Relaxed point defects in GeCo7N (F-43m)

Each is one defect in a periodic cell, named by the atoms that it adds and removes. Nearby atoms may have rearranged, and its site needn't be the most stable one. Unless it was free, the lattice is the bulk crystal's, which may come from another functional.

One interstitial H atom (Co42Ge6HN6, net moment 59.2 μB), relaxed in r2SCAN with the lattice free:
55
Lattice="3.6079 -3.6079 -7.2159 -10.8239 -0.0001 10.8238 -7.2158 7.2158 0.0001" pbc="T T T"
N 0.015 -3.59 -3.617
Co 0.015 -1.726 -3.632
Co -1.73 0.017 -3.635
Co -3.595 1.881 -3.634
Co -5.337 3.625 -3.631
Co -1.781 -1.793 -1.837
Co -3.593 0.018 -1.801
Co -5.404 1.83 -1.836
Co -7.2 3.626 -1.762
Co -3.593 -1.757 -0.026
Co -5.368 0.019 -0.025
H -3.593 0.018 -0.025
Co -1.817 0.018 -0.026
Co -3.593 1.794 -0.025
Co -7.201 1.881 -0.025
Co -8.946 3.625 -0.026
Co -5.455 3.626 -0.025
Co -7.2 5.371 -0.026
Co -7.201 3.626 1.712
Co -5.405 -1.794 1.787
Co -7.202 0.017 1.838
Co -3.593 0.018 1.75
Co -9.005 1.822 1.779
Ge -5.401 1.827 1.783
Co -10.808 3.627 1.838
Ge -9 5.426 1.783
N -7.184 -3.59 3.583
Co -7.2 -1.726 3.583
N -10.809 0.035 3.583
Co -8.945 0.019 3.584
Co -5.456 0.018 3.583
Co -7.2 1.763 3.581
Co -10.806 1.888 3.583
Co -12.546 3.628 3.582
Co -9.063 3.628 3.582
N -7.201 3.626 3.566
Co -10.807 5.371 3.585
Co -7.201 0.018 5.327
Co -10.808 3.627 5.329
Co -8.997 -1.778 5.395
Co -10.807 0.02 5.446
Co -12.612 1.822 5.387
Ge -9.009 1.819 5.383
Co -14.418 3.625 5.446
Ge -12.613 5.429 5.388
Co -9.064 0.018 7.191
N -7.201 0.002 7.191
Co -10.809 1.763 7.192
Co -12.679 3.624 7.191
N -10.825 3.626 7.191
Co -14.419 5.364 7.19
Co -10.808 0.018 8.935
Co -14.418 3.625 8.936
Ge -12.609 1.826 8.991
Ge -16.22 5.43 8.996
